Relaxed crystal structures

Ti3NbN4 (P3m1), relaxed in r2SCAN:
{"group": "P3m1", "cell": {"a": 2.986, "c": 10.188}, "sites": [["Nb", "1b", "1/3", "2/3", 0], ["Ti", "1c", "2/3", "1/3", 0.2575], ["Ti", "1a", 0, 0, 0.4959], ["Ti", "1b", "1/3", "2/3", 0.7294], ["N", "1a", 0, 0, 0.1336], ["N", "1b", "1/3", "2/3", 0.373], ["N", "1c", "2/3", "1/3", 0.6156], ["N", "1a", 0, 0, 0.8631]]}

Ti3NbN4 (R3m), relaxed in r2SCAN:
{"group": "R3m", "cell": {"a": 2.982, "c": 30.714}, "sites": [["Nb", "3a", 0, 0, 0], ["Ti", "3a", 0, 0, 0.7533], ["Ti", "3a", 0, 0, 0.4968], ["Ti", "3a", 0, 0, 0.5817], ["N", "3a", 0, 0, 0.3777], ["N", "3a", 0, 0, 0.1247], ["N", "3a", 0, 0, 0.8743], ["N", "3a", 0, 0, 0.289]]}

TiN (P63/mmc), no spin, relaxed in r2SCAN:
{"group": "P6_3/mmc", "cell": {"a": 2.971, "c": 10.049}, "sites": [["Ti", "4f", "1/3", "2/3", 0.1174], ["N", "2a", 0, 0, 0], ["N", "2d", "1/3", "2/3", 0.75]]}
